Relaxed point defects in ZnCd3Te4 (I-42m)

Each is one defect in a periodic cell, named by the atoms that it adds and removes. Nearby atoms may have rearranged, and its site needn't be the most stable one. Unless it was free, the lattice is the bulk crystal's, which may come from another functional.

One Te vacancy (Cd18Te23Zn6, charge +2), relaxed in r2SCAN+rVV10:
47
Lattice="3.2047 -9.6141 -6.3955 3.2047 9.6141 -6.3955 9.6141 -3.2047 6.3955" pbc="T T T"
Cd 6.409 -3.255 -9.653
Cd 9.988 -0.329 -9.207
Cd 6.088 3.577 -9.219
Te 4.693 -4.732 -7.948
Te 8.017 -1.724 -7.911
Te 4.702 1.614 -7.912
Cd 6.811 -6.033 -6.758
Zn 9.62 -3.2 -6.39
Zn 3.251 -3.144 -6.405
Cd 6.435 0.024 -6.344
Cd 12.8 -0.015 -6.345
Zn 9.602 3.187 -6.347
Cd 6.378 6.362 -6.338
Te 11.103 -1.656 -4.866
Te 4.728 -1.65 -4.861
Te 4.721 4.663 -4.864
Te 8.145 -4.677 -4.777
Te 14.463 -4.745 -4.842
Te 8.108 1.676 -4.843
Cd 3.168 0.037 -3.251
Cd 9.69 -6.426 -3.211
Cd 12.753 -3.187 -3.232
Cd 6.395 -3.132 -3.205
Cd 9.615 0.01 -3.162
Cd 6.436 3.188 -3.191
Te 11.246 -11.257 -1.578
Te 1.569 -1.568 -1.571
Te 7.986 -7.869 -1.497
Te 11.312 -4.883 -1.534
Te 4.953 -4.839 -1.496
Te 7.936 -1.518 -1.523
Te 4.897 1.466 -1.547
Te 11.322 1.534 -1.547
Te 7.923 4.898 -1.531
Zn 12.421 6.011 -0.418
Cd 9.599 -3.227 -0.022
Zn 6.466 0.011 0.011
Zn 12.797 -0.016 -0.024
Cd 9.601 3.181 -0.03
Te 11.34 -7.936 1.464
Te 7.936 -4.888 1.526
Te 4.865 -1.506 1.477
Te 11.276 -1.536 1.48
Te 7.959 1.513 1.531
Cd 9.619 -6.437 3.139
Cd 6.373 -3.222 3.145
Cd 9.643 -0.037 3.149

One Te vacancy (Cd18Te23Zn6, charge -3, atomic moments summing to 0.5 μB), relaxed in r2SCAN+rVV10:
47
Lattice="3.2047 -9.6141 -6.3955 3.2047 9.6141 -6.3955 9.6141 -3.2047 6.3955" pbc="T T T"
Zn 6.313 0.295 -12.52
Cd 6.431 -3.227 -9.435
Te 8.229 -1.498 -8.11
Te 4.848 1.769 -8.036
Te 4.854 -4.874 -7.735
Zn 9.569 -3.071 -6.451
Cd 6.428 -0.016 -6.504
Zn 3.278 3.157 -6.42
Zn 3.235 -3.32 -6.305
Cd 6.286 -6.839 -5.848
Te 8.111 -4.655 -4.908
Te 11.218 -1.669 -4.87
Te 8.12 1.681 -4.899
Te 4.733 4.774 -4.876
Te 14.455 -4.832 -4.811
Te 4.76 -1.663 -4.847
Cd 3.503 -7.643 -4.154
Cd 6.135 -8.692 -3.712
Cd 9.558 -6.343 -3.17
Cd 9.643 -0.009 -3.222
Cd 6.412 3.198 -3.24
Cd 6.378 -3.291 -3.131
Cd 12.863 -3.217 -3.114
Cd 3.218 -0.019 -3.115
Te 4.736 -5.031 -1.68
Te 11.196 -11.282 -1.609
Te 7.919 -7.918 -1.502
Te 11.331 -4.937 -1.454
Te 7.949 -1.539 -1.511
Te 11.316 1.526 -1.529
Te 4.896 1.581 -1.513
Te 7.915 4.911 -1.54
Te 1.424 -1.384 -1.404
Zn 6.388 -6.297 -0.077
Cd 3.262 -3.197 -0.12
Cd 9.706 -9.488 0.032
Zn 6.344 -0.041 -0.005
Cd 9.561 3.175 0.021
Cd 9.633 -3.223 0.059
Te 4.653 -1.354 1.539
Te 7.921 -4.883 1.591
Te 11.32 -1.505 1.567
Te 7.882 1.501 1.574
Te 11.519 -8.118 1.716
Cd 6.259 -3.089 3.093
Cd 9.759 -6.423 3.217
Cd 9.643 0.053 3.28

One interstitial Te atom (Cd18Te25Zn6, charge -2), loosely relaxed in r2SCAN+rVV10:
49
Lattice="3.2047 -9.6141 -6.3955 3.2047 9.6141 -6.3955 9.6141 -3.2047 6.3955" pbc="T T T"
Cd 6.455 -3.166 -9.642
Te 4.716 -4.78 -8.118
Te 8.115 -1.581 -7.999
Te 4.753 1.683 -7.983
Cd 6.354 -6.702 -6.858
Zn 3.273 -3.322 -6.512
Zn 9.602 -3.204 -6.506
Cd 6.461 0.065 -6.4
Zn 3.283 3.168 -6.348
Zn 9.644 3.159 -6.33
Te 7.781 -4.785 -5.437
Te 4.743 -8.062 -4.957
Te 4.727 -1.711 -5.036
Te 11.23 -1.687 -5.03
Te 14.487 -4.766 -4.939
Te 4.843 4.77 -4.872
Te 8.177 1.59 -4.757
Te 2.249 1.76 -4.407
Te 10.743 -7.231 -4.323
Cd 6.113 -3.516 -3.564
Cd 3.199 -6.409 -3.262
Cd 6.439 -9.45 -3.177
Cd 12.81 -3.24 -3.242
Cd 12.739 3.106 -3.165
Cd 6.449 3.184 -3.186
Cd 3.433 -0.306 -3.055
Cd 9.585 -0.337 -3.111
Cd 9.168 -5.299 -2.984
Te 8.257 -2.614 -2.163
Te 11.377 -11.225 -1.601
Te 7.994 -7.704 -1.605
Te 7.999 4.879 -1.569
Te 4.834 -4.951 -1.493
Te 1.494 -1.592 -1.513
Te 5.154 1.297 -1.53
Te 11.261 1.424 -1.511
Te 11.437 -4.748 -1.304
Cd 9.64 -9.534 -0.153
Cd 3.291 -3.123 0.033
Cd 9.458 3.034 0.12
Te 8.759 -0.535 0.405
Cd 10.007 -3.061 0.48
Zn 6.426 0.486 0.597
Te 11.3 -7.915 1.493
Te 7.997 -4.866 1.541
Te 4.892 -1.431 1.62
Cd 9.411 0.231 2.953
Cd 6.476 -3.168 3.185
Zn 9.589 -3.191 6.369

One interstitial Te atom (Cd18Te25Zn6, charge -1, atomic moments summing to 0.6 μB), loosely relaxed in r2SCAN+rVV10:
49
Lattice="3.2047 -9.6141 -6.3955 3.2047 9.6141 -6.3955 9.6141 -3.2047 6.3955" pbc="T T T"
Cd 6.41 -3.191 -9.593
Cd 9.541 0.115 -9.522
Te 4.681 -4.819 -8.099
Te 4.76 1.692 -7.963
Te 8.068 -1.641 -7.918
Cd 6.343 -6.542 -6.659
Zn 3.307 -3.332 -6.462
Zn 9.63 -3.182 -6.423
Cd 6.419 0.037 -6.369
Zn 3.275 3.189 -6.382
Zn 9.615 3.189 -6.322
Te 7.905 -4.772 -5.178
Te 11.32 -1.636 -5.073
Te 4.719 -8.048 -4.904
Te 14.516 -4.733 -4.907
Te 4.716 -1.699 -4.945
Te 8.108 1.653 -4.79
Te 4.778 4.752 -4.845
Te 10.889 -7.477 -4.461
Cd 6.189 -3.369 -3.372
Cd 9.731 -0.09 -3.27
Cd 3.21 -6.374 -3.216
Cd 12.823 -3.195 -3.246
Cd 6.432 3.222 -3.165
Cd 12.785 3.157 -3.157
Cd 3.378 -0.187 -3.042
Cd 9.322 -5.722 -2.933
Te 8.579 -2.486 -2.376
Te 11.42 -11.244 -1.656
Te 7.968 4.917 -1.552
Te 7.936 -7.799 -1.541
Te 4.851 -4.895 -1.46
Te 1.508 -1.557 -1.502
Te 5.027 1.435 -1.512
Te 11.292 1.494 -1.492
Te 11.475 -4.818 -1.365
Cd 9.751 -9.531 -0.184
Zn 12.811 -12.789 -0.021
Cd 3.223 -3.144 0.064
Te 8.547 -0.673 0.112
Cd 9.529 3.157 0.061
Cd 9.889 -3.204 0.356
Zn 6.276 0.385 0.486
Te 11.309 -7.901 1.522
Te 7.946 -4.88 1.572
Te 4.8 -1.442 1.656
Te 11.71 -1.519 1.795
Cd 9.495 0.054 2.82
Cd 6.435 -3.141 3.19

Cd in place of one Te atom (Cd19Te23Zn6, charge +2), relaxed in r2SCAN+rVV10:
48
Lattice="3.2047 -9.6141 -6.3955 3.2047 9.6141 -6.3955 9.6141 -3.2047 6.3955" pbc="T T T"
Cd 7.297 0.887 -10.749
Cd 6.398 -3.269 -9.595
Cd 9.743 -0.084 -9.419
Cd 6.332 3.339 -9.421
Te 4.683 -4.752 -7.905
Te 8.035 -1.705 -7.912
Te 4.728 1.629 -7.915
Cd 6.713 -6.127 -6.638
Zn 3.226 -3.172 -6.363
Zn 9.654 -3.2 -6.386
Cd 6.416 0.001 -6.328
Cd 12.775 0.013 -6.348
Zn 9.592 3.206 -6.32
Cd 6.392 6.345 -6.332
Te 14.456 -4.76 -4.832
Te 8.133 -4.666 -4.783
Te 4.713 -1.663 -4.839
Te 11.109 -1.658 -4.846
Te 8.091 1.672 -4.828
Te 4.719 4.676 -4.835
Cd 9.654 -6.418 -3.187
Cd 12.744 -3.192 -3.185
Cd 6.389 -3.143 -3.181
Cd 3.167 0.049 -3.245
Cd 6.418 3.174 -3.169
Cd 9.602 0.007 -3.146
Te 11.267 -11.231 -1.546
Te 7.936 -7.874 -1.497
Te 4.933 -4.864 -1.496
Te 11.305 -4.905 -1.509
Te 1.584 -1.547 -1.537
Te 7.927 -1.521 -1.505
Te 4.876 1.468 -1.513
Te 11.327 1.539 -1.539
Te 7.926 4.896 -1.532
Zn 12.481 6.077 -0.359
Cd 9.559 3.142 -0.056
Cd 9.589 -3.238 -0.014
Zn 6.442 -0.009 0.026
Zn 12.816 0.009 -0.016
Te 11.344 -7.97 1.515
Te 4.833 -1.495 1.516
Te 11.285 -1.533 1.465
Te 7.93 -4.878 1.57
Te 7.933 1.513 1.554
Cd 9.658 -0.031 3.144
Cd 9.643 -6.425 3.17
Cd 6.374 -3.184 3.182

Cd in place of one Te atom (Cd19Te23Zn6, charge -2), relaxed in r2SCAN+rVV10:
48
Lattice="3.2047 -9.6141 -6.3955 3.2047 9.6141 -6.3955 9.6141 -3.2047 6.3955" pbc="T T T"
Cd 6.415 -3.191 -9.434
Cd 6.919 2.518 -9.124
Te 8.209 -1.469 -8.113
Te 4.877 -4.894 -7.774
Te 4.603 1.624 -7.76
Zn 9.531 -3.072 -6.506
Cd 6.424 -0.122 -6.406
Zn 3.251 -3.404 -6.324
Cd 12.934 -0.039 -6.297
Cd 6.328 6.534 -6.343
Cd 6.607 -6.851 -6.04
Cd 4.184 -8.019 -5.307
Te 14.426 -4.846 -4.861
Te 8.154 -4.663 -4.904
Te 11.146 -1.706 -4.853
Te 8.134 1.643 -4.9
Te 4.729 -1.76 -4.819
Te 4.67 4.761 -4.847
Cd 6.243 -8.341 -3.504
Cd 6.436 3.207 -3.295
Cd 9.636 -6.333 -3.18
Cd 6.412 -3.301 -3.159
Cd 12.834 -3.246 -3.179
Cd 9.592 -0.054 -3.172
Cd 3.195 -0.038 -3.176
Te 11.055 -11.334 -1.744
Te 1.406 -1.568 -1.619
Te 5.004 1.463 -1.646
Te 7.877 4.905 -1.561
Te 7.95 -1.613 -1.47
Te 11.26 1.516 -1.533
Te 8.053 -7.867 -1.401
Te 11.38 -4.968 -1.441
Te 4.862 -4.824 -1.363
Zn 12.515 6.327 -0.212
Zn 6.334 -0.115 0.013
Cd 9.504 3.164 -0.002
Zn 6.497 -6.339 0.066
Cd 9.641 -3.302 0.065
Zn 12.715 0.003 0.087
Te 11.223 -1.532 1.62
Te 4.552 -1.225 1.601
Te 7.862 1.472 1.551
Te 11.576 -8.253 1.699
Te 7.944 -4.883 1.682
Cd 6.097 -3.108 2.98
Cd 9.744 -6.628 3.097
Cd 9.594 0.056 3.312

Cd in place of one Te atom (Cd19Te23Zn6, charge -4), relaxed in r2SCAN+rVV10:
48
Lattice="3.2047 -9.6141 -6.3955 3.2047 9.6141 -6.3955 9.6141 -3.2047 6.3955" pbc="T T T"
Cd 7.001 0.633 -10.389
Cd 6.307 -3.109 -9.479
Te 8.28 -1.651 -8.006
Te 4.795 1.884 -7.982
Te 4.832 -4.801 -7.799
Cd 6.49 0.043 -6.619
Cd 6.375 6.41 -6.385
Zn 9.505 -3.256 -6.323
Zn 3.211 3.144 -6.338
Cd 5.632 -7.181 -5.595
Te 7.973 -4.899 -4.994
Te 14.527 -4.713 -4.961
Te 4.829 -1.636 -4.967
Te 11.201 -1.696 -4.909
Te 8.1 1.712 -4.898
Te 4.669 4.776 -4.804
Cd 3.69 -6.246 -3.761
Cd 6.525 -9.167 -3.737
Cd 6.478 -3.272 -3.284
Cd 9.694 0.021 -3.278
Cd 9.534 -6.342 -3.193
Cd 12.97 -3.141 -3.209
Cd 3.35 -0.026 -3.184
Cd 6.344 3.148 -3.172
Cd 12.77 3.203 -3.185
Cd 9.592 6.398 -3.167
Te 11.308 -11.334 -1.555
Te 11.326 -4.811 -1.595
Te 1.557 -1.552 -1.619
Te 7.996 -1.525 -1.612
Te 7.949 -7.952 -1.498
Te 4.882 -4.826 -1.528
Te 11.269 1.522 -1.481
Te 7.903 4.855 -1.515
Te 4.805 1.598 -1.43
Zn 0.749 0.636 -0.221
Zn 6.431 -6.368 -0.054
Zn 12.859 -6.388 -0.098
Zn 6.376 -0.036 -0.118
Cd 9.712 -9.586 -0.025
Cd 9.654 -3.178 0.009
Cd 9.546 3.189 0.123
Te 11.262 -7.78 1.486
Te 7.93 -4.859 1.515
Te 4.962 -1.6 1.468
Te 11.268 -1.519 1.629
Te 7.833 1.472 1.554
Cd 9.591 0.112 3.299

Cd in place of one Te atom (Cd19Te23Zn6, charge -3, atomic moments summing to 0.5 μB), relaxed in r2SCAN+rVV10:
48
Lattice="3.2047 -9.6141 -6.3955 3.2047 9.6141 -6.3955 9.6141 -3.2047 6.3955" pbc="T T T"
Cd 6.935 0.451 -10.565
Cd 6.33 -3.166 -9.472
Te 8.253 -1.567 -8.081
Te 4.766 1.836 -7.961
Te 4.822 -4.835 -7.786
Cd 6.465 0.02 -6.575
Zn 3.238 -3.235 -6.451
Zn 9.51 -3.184 -6.389
Zn 3.186 3.168 -6.359
Cd 6.378 6.448 -6.382
Cd 5.73 -7.166 -5.799
Te 7.988 -4.843 -5.037
Te 4.811 -1.658 -4.953
Te 14.444 -4.808 -4.911
Te 11.181 -1.697 -4.894
Te 8.095 1.706 -4.897
Te 4.678 4.773 -4.839
Cd 6.499 -8.829 -3.631
Cd 3.781 -6.516 -3.441
Cd 6.504 -3.249 -3.296
Cd 9.658 0.012 -3.258
Cd 9.543 -6.297 -3.224
Cd 12.917 -3.187 -3.185
Cd 3.333 -0.02 -3.206
Cd 6.353 3.175 -3.197
Cd 9.536 6.445 -3.235
Te 11.274 -11.314 -1.603
Te 1.549 -1.546 -1.633
Te 7.97 -1.523 -1.576
Te 11.318 -4.854 -1.54
Te 4.948 -4.801 -1.486
Te 11.28 1.529 -1.524
Te 4.822 1.597 -1.474
Te 7.893 4.896 -1.543
Te 8.036 -7.89 -1.412
Zn 0.732 0.71 -0.371
Zn 6.33 -0.044 -0.091
Cd 9.752 -9.613 0.049
Zn 6.465 -6.35 0.024
Cd 9.647 -3.176 0.015
Cd 9.504 3.156 0.025
Te 4.814 -1.462 1.541
Te 7.817 1.489 1.537
Te 11.448 -7.969 1.59
Te 7.97 -4.853 1.578
Te 11.27 -1.505 1.612
Cd 9.664 -6.483 3.161
Cd 9.582 0.124 3.258

Zn in place of one Te atom (Cd18Te23Zn7, charge +2), relaxed in r2SCAN+rVV10:
48
Lattice="3.2047 -9.6141 -6.3955 3.2047 9.6141 -6.3955 9.6141 -3.2047 6.3955" pbc="T T T"
Cd 6.43 -3.241 -9.647
Cd 6.326 3.352 -9.473
Cd 9.947 -0.32 -9.216
Te 4.67 -4.724 -7.952
Te 4.755 1.65 -7.967
Te 8.008 -1.725 -7.88
Cd 6.583 -6.201 -6.566
Zn 9.59 -3.233 -6.377
Cd 6.358 6.365 -6.356
Cd 6.405 0.037 -6.341
Cd 12.773 0.011 -6.339
Zn 9.578 3.204 -6.34
Zn 3.907 -7.399 -5.621
Te 4.719 -1.665 -4.865
Te 11.099 -1.682 -4.865
Te 4.723 4.666 -4.857
Te 8.082 -4.712 -4.786
Te 14.506 -4.7 -4.829
Te 8.082 1.688 -4.825
Cd 3.185 0.03 -3.252
Cd 9.547 6.357 -3.273
Cd 9.662 -6.422 -3.215
Cd 12.772 -3.186 -3.208
Cd 6.382 -3.148 -3.181
Cd 9.613 0.007 -3.18
Cd 12.805 3.229 -3.168
Cd 6.4 3.183 -3.149
Te 11.236 -11.233 -1.598
Te 7.953 -7.864 -1.501
Te 4.908 -4.865 -1.515
Te 11.286 -4.872 -1.541
Te 1.562 -1.498 -1.529
Te 7.917 -1.5 -1.529
Te 4.844 1.486 -1.51
Te 11.313 1.525 -1.537
Te 7.918 4.895 -1.52
Zn 12.584 6.234 -0.234
Zn 12.819 -6.349 -0.011
Cd 9.592 -3.195 -0.029
Zn 6.445 0.027 0.005
Zn 12.838 -0.013 -0.049
Cd 9.643 3.227 -0.026
Te 11.308 -7.91 1.505
Te 7.954 -4.887 1.522
Te 4.848 -1.5 1.477
Te 11.302 -1.53 1.466
Te 7.952 1.551 1.502
Cd 9.636 -0.014 3.098

Zn in place of one Te atom (Cd18Te23Zn7, charge -2), relaxed in r2SCAN+rVV10:
48
Lattice="3.2047 -9.6141 -6.3955 3.2047 9.6141 -6.3955 9.6141 -3.2047 6.3955" pbc="T T T"
Cd 6.391 -3.152 -9.542
Cd 6.87 2.502 -9.42
Te 8.18 -1.534 -8.063
Te 4.879 -4.807 -7.847
Te 4.657 1.65 -7.835
Zn 9.6 -3.109 -6.481
Zn 15.853 -3.076 -6.418
Cd 6.413 -0.079 -6.401
Zn 3.259 -3.381 -6.342
Cd 6.565 -6.747 -6.11
Zn 4.572 -8.093 -5.366
Te 14.43 -4.767 -4.899
Te 8.163 -4.668 -4.913
Te 11.164 -1.681 -4.858
Te 8.147 1.667 -4.924
Te 4.712 4.798 -4.891
Te 4.732 -1.735 -4.833
Cd 6.453 3.238 -3.322
Cd 6.021 -8.744 -3.236
Cd 9.638 -6.359 -3.216
Cd 6.415 -3.293 -3.179
Cd 12.815 -3.254 -3.163
Cd 3.205 -0.024 -3.164
Cd 9.59 -0.029 -3.185
Te 11.143 -11.282 -1.7
Te 5.016 1.517 -1.665
Te 1.406 -1.504 -1.584
Te 11.295 1.528 -1.562
Te 7.918 4.929 -1.599
Te 4.838 -4.887 -1.478
Te 7.938 -1.586 -1.488
Te 8.035 -7.863 -1.441
Te 11.349 -4.97 -1.448
Zn 6.486 -6.307 0.02
Cd 9.647 -3.259 0.049
Cd 3.177 -3.083 -0.04
Zn 6.339 -0.051 -0.009
Zn 12.775 0.021 0.048
Cd 9.556 3.199 -0.038
Cd 9.722 -9.607 0.068
Te 7.905 1.502 1.508
Te 7.952 -4.865 1.648
Te 11.271 -1.512 1.584
Te 4.574 -1.222 1.573
Te 11.586 -8.236 1.685
Cd 6.184 -3.044 3.008
Cd 9.784 -6.565 3.108
Cd 9.628 0.083 3.267

Zn in place of one Te atom (Cd18Te23Zn7, charge -4), relaxed in r2SCAN+rVV10:
48
Lattice="3.2047 -9.6141 -6.3955 3.2047 9.6141 -6.3955 9.6141 -3.2047 6.3955" pbc="T T T"
Zn 7.137 0.74 -10.552
Cd 6.33 -3.097 -9.491
Te 8.274 -1.666 -7.974
Te 4.781 1.862 -7.948
Te 4.841 -4.789 -7.81
Zn 3.801 -9.093 -6.551
Cd 6.497 0.038 -6.597
Zn 3.254 -3.182 -6.493
Zn 9.509 -3.271 -6.309
Zn 3.213 3.163 -6.334
Cd 5.565 -7.218 -5.614
Te 7.961 -4.913 -4.996
Te 14.617 -4.628 -4.955
Te 4.822 -1.63 -4.953
Te 11.199 -1.691 -4.898
Te 8.107 1.719 -4.891
Te 4.69 4.785 -4.809
Cd 6.392 -9.273 -3.659
Cd 3.56 -6.41 -3.65
Cd 6.475 -3.279 -3.288
Cd 9.697 0.033 -3.261
Cd 9.539 -6.35 -3.206
Cd 12.981 -3.139 -3.213
Cd 3.348 -0.006 -3.181
Cd 6.353 3.157 -3.159
Cd 12.794 3.203 -3.209
Cd 9.581 6.403 -3.191
Te 11.293 -11.313 -1.582
Te 4.869 -4.853 -1.558
Te 11.331 -4.818 -1.601
Te 1.56 -1.545 -1.624
Te 7.986 -1.519 -1.613
Te 7.943 -7.972 -1.535
Te 11.283 1.545 -1.482
Te 7.924 4.859 -1.504
Te 4.793 1.618 -1.421
Zn 6.437 -6.383 -0.081
Zn 6.387 -0.001 -0.12
Cd 9.702 -9.577 -0.022
Cd 3.198 -3.197 -0.002
Cd 9.658 -3.174 -0.002
Cd 9.622 3.255 0.161
Te 11.297 -7.807 1.489
Te 7.932 -4.865 1.499
Te 4.959 -1.561 1.466
Te 7.87 1.503 1.533
Te 11.268 -1.511 1.622
Cd 9.596 0.125 3.288

Zn in place of one Te atom (Cd18Te23Zn7, charge +1, atomic moments summing to 0.5 μB), loosely relaxed in r2SCAN+rVV10:
48
Lattice="3.2047 -9.6141 -6.3955 3.2047 9.6141 -6.3955 9.6141 -3.2047 6.3955" pbc="T T T"
Cd 6.36 -3.265 -9.637
Cd 9.813 -0.17 -9.373
Te 4.831 1.733 -8.086
Te 4.715 -4.768 -7.896
Te 7.986 -1.671 -7.947
Zn 3.254 3.204 -6.49
Zn 9.608 -3.173 -6.433
Zn 3.229 -3.145 -6.437
Cd 6.368 0.074 -6.388
Zn 9.557 3.226 -6.352
Cd 6.313 6.386 -6.429
Cd 6.327 -6.297 -6.115
Zn 4.467 -8.065 -5.216
Te 14.436 -4.783 -4.883
Te 4.716 -1.629 -4.869
Te 11.117 -1.638 -4.901
Te 4.715 4.691 -4.878
Te 8.13 -4.628 -4.799
Te 8.035 1.714 -4.824
Cd 3.381 -6.32 -3.289
Cd 9.549 6.392 -3.266
Cd 9.659 -6.363 -3.195
Cd 12.81 -3.17 -3.249
Cd 6.418 -3.099 -3.185
Cd 3.171 0.038 -3.206
Cd 9.587 0.008 -3.211
Cd 6.313 3.176 -3.12
Te 11.258 -11.307 -1.601
Te 1.494 -1.534 -1.586
Te 11.294 1.516 -1.566
Te 7.896 4.892 -1.556
Te 7.92 -7.85 -1.527
Te 4.921 -4.821 -1.53
Te 11.304 -4.816 -1.534
Te 7.891 -1.434 -1.494
Te 4.696 1.601 -1.405
Zn 12.718 6.303 -0.058
Cd 9.616 -9.616 -0.04
Cd 9.578 -3.158 -0.013
Zn 6.332 0.092 0
Cd 9.569 3.169 -0.05
Te 11.349 -7.952 1.461
Te 7.941 -4.883 1.519
Te 4.796 -1.506 1.457
Te 11.326 -1.501 1.462
Te 7.906 1.529 1.543
Cd 9.623 -6.458 3.15
Cd 9.633 -0.023 3.153

Zn in place of one Te atom (Cd18Te23Zn7, charge -3, atomic moments summing to 0.5 μB), relaxed in r2SCAN+rVV10:
48
Lattice="3.2047 -9.6141 -6.3955 3.2047 9.6141 -6.3955 9.6141 -3.2047 6.3955" pbc="T T T"
Cd 6.38 -3.13 -9.547
Cd 6.853 2.588 -9.545
Te 8.19 -1.568 -8.035
Te 4.867 -4.775 -7.866
Te 4.681 1.681 -7.839
Zn 9.6 -3.12 -6.459
Zn 3.262 -3.336 -6.365
Zn 15.925 -3.11 -6.395
Cd 6.424 -0.071 -6.425
Cd 6.492 -6.717 -6.033
Zn 4.531 -8.076 -5.314
Te 14.42 -4.754 -4.906
Te 8.186 -4.679 -4.881
Te 11.182 -1.663 -4.868
Te 8.142 1.672 -4.918
Te 4.705 4.794 -4.877
Te 4.747 -1.713 -4.832
Cd 6.007 -8.843 -3.346
Cd 6.431 3.218 -3.301
Cd 9.621 -6.391 -3.175
Cd 6.414 -3.3 -3.18
Cd 12.835 -3.217 -3.161
Cd 9.617 -0.013 -3.196
Cd 3.211 -0.026 -3.139
Te 11.159 -11.309 -1.652
Te 1.425 -1.537 -1.587
Te 4.986 1.531 -1.614
Te 7.919 4.91 -1.589
Te 7.996 -7.914 -1.465
Te 4.843 -4.896 -1.491
Te 11.346 -4.935 -1.468
Te 7.958 -1.58 -1.519
Te 11.296 1.538 -1.546
Zn 6.482 -6.333 -0.014
Cd 9.645 -3.243 0.045
Cd 3.201 -3.109 -0.038
Zn 6.352 -0.074 -0.025
Cd 9.543 3.189 -0.01
Cd 9.731 -9.567 0.055
Zn 12.777 0.004 0.054
Te 7.891 1.485 1.525
Te 7.937 -4.873 1.602
Te 11.26 -1.512 1.607
Te 4.672 -1.325 1.556
Te 11.519 -8.112 1.652
Cd 6.24 -3.082 3.033
Cd 9.743 -6.52 3.089
Cd 9.606 0.073 3.305

One interstitial Cd atom (Cd49Te64Zn16, charge +2), relaxed in r2SCAN+rVV10:
129
Lattice="0 -12.8187 -12.7909 -12.8187 0 -12.7909 12.8187 0 -12.7909" pbc="T T T"
Te -1.653 -11.107 -33.478
Cd 0.012 -12.808 -31.958
Zn 3.204 -9.618 -31.976
Te -4.704 -11.139 -30.438
Te 1.686 -11.133 -30.437
Te -1.672 -8.092 -30.448
Cd -0.002 -9.618 -28.782
Te -7.93 -11.303 -27.118
Te -1.511 -11.306 -27.116
Te 4.881 -11.295 -27.121
Te -4.86 -7.951 -27.131
Te 1.525 -7.937 -27.12
Te -1.496 -4.919 -27.143
Zn 6.39 -12.802 -25.595
Cd -3.205 -9.656 -25.59
Cd 3.204 -9.616 -25.591
Zn 0.017 -6.43 -25.596
Te -4.885 -11.309 -24.052
Te 1.524 -11.3 -24.066
Te 7.911 -11.272 -24.075
Te -1.506 -7.961 -24.077
Te 4.883 -7.934 -24.064
Te -4.906 -4.905 -24.065
Te 1.542 -4.905 -24.074
Te -1.511 -1.505 -24.06
Te -11.288 -11.293 -24.037
Te -7.943 -7.949 -24.033
Cd -3.198 -3.216 -22.5
Cd 9.607 -12.663 -22.373
Cd -6.412 -9.653 -22.394
Cd -0.01 -9.656 -22.396
Cd 6.414 -9.58 -22.392
Cd -3.208 -6.567 -22.382
Cd 3.236 -6.403 -22.393
Cd 0.147 -3.208 -22.375
Te 4.7 -11.114 -20.763
Te 1.71 -8.127 -20.765
Te -8.098 -11.138 -20.713
Te -1.688 -11.148 -20.721
Te -11.134 -8.1 -20.715
Te -4.757 -8.127 -20.69
Te 8.095 -8.087 -20.72
Te -8.123 -4.76 -20.687
Te -1.644 -4.774 -20.666
Te 4.733 -4.726 -20.722
Te -4.761 -1.651 -20.669
Te 1.71 -1.656 -20.688
Zn -3.201 -9.649 -19.186
Zn 3.206 -9.619 -19.179
Zn 9.61 -9.586 -19.185
Cd -6.424 -6.429 -19.169
Cd 6.41 -6.411 -19.201
Zn 3.233 -3.214 -19.188
Cd 6.262 -12.675 -19.065
Cd 0.155 -6.572 -19.058
Zn -3.202 -3.214 -19.075
Te -4.74 -11.141 -17.658
Te 1.677 -11.145 -17.66
Te 4.731 -8.091 -17.66
Te -11.139 -4.742 -17.658
Te 8.089 -4.731 -17.67
Te 4.727 -1.678 -17.658
Te -8.098 -8.102 -17.646
Te -1.707 -8.101 -17.643
Te -4.746 -4.748 -17.633
Te 1.685 -4.711 -17.645
Te -8.093 -1.709 -17.645
Te -1.666 -1.672 -17.632
Cd 3.207 -12.81 -16
Cd -6.409 -9.617 -15.991
Cd 0.012 -9.62 -15.996
Cd 6.395 -9.624 -16
Cd -9.613 -6.411 -15.993
Cd -3.204 -6.409 -15.96
Cd 3.204 -6.427 -15.996
Cd 9.609 -6.409 -16.03
Cd -6.405 -3.208 -15.958
Cd -0.004 -3.213 -15.958
Cd 6.407 -3.216 -16.028
Cd -3.208 -0.01 -15.961
Cd 3.203 -0.005 -15.993
Te 7.897 -1.495 -14.355
Te -1.548 -11.294 -14.336
Te -4.896 -7.934 -14.322
Te 1.52 -7.935 -14.327
Te -7.93 -4.901 -14.323
Te -1.521 -4.894 -14.31
Te 4.88 -4.873 -14.333
Te -11.285 -1.555 -14.34
Te -4.889 -1.524 -14.31
Te 1.523 -1.52 -14.322
Cd 9.612 -3.204 -12.986
Zn 0.131 -12.701 -12.934
Zn 6.284 -6.556 -12.929
Cd -3.2 -9.585 -12.799
Cd 3.204 -9.62 -12.823
Zn -6.403 -6.408 -12.787
Zn 0.002 -6.415 -12.79
Cd -9.58 -3.208 -12.797
Cd -3.204 -3.209 -12.791
Cd 3.176 -3.214 -12.796
Zn -6.411 -0.004 -12.792
Zn -0.004 -0.013 -12.788
Te -1.525 -7.928 -11.26
Te -4.884 -4.888 -11.262
Te 1.516 -4.89 -11.26
Te -7.925 -1.528 -11.26
Te -1.525 -1.529 -11.262
Te 4.866 -1.509 -11.282
Cd 0.002 -9.588 -9.606
Cd -3.205 -6.402 -9.598
Cd 3.174 -6.415 -9.602
Cd -6.397 -3.208 -9.6
Cd -0.012 -3.209 -9.6
Cd 6.259 -3.206 -9.581
Cd -9.585 -0.004 -9.603
Cd -3.205 -0.018 -9.599
Cd 3.169 -0.014 -9.602
Te -1.685 -4.728 -7.929
Te -4.725 -1.689 -7.929
Te 1.675 -1.692 -7.929
Cd -0.004 -6.41 -6.418
Zn -3.203 -3.208 -6.408
Zn 3.175 -3.204 -6.393
Cd -6.406 -0.01 -6.416
Cd -0.001 -0.005 -6.411
Te -1.681 -1.683 -4.879
Cd -0.004 -3.208 -3.241
Cd -3.204 -0.006 -3.24
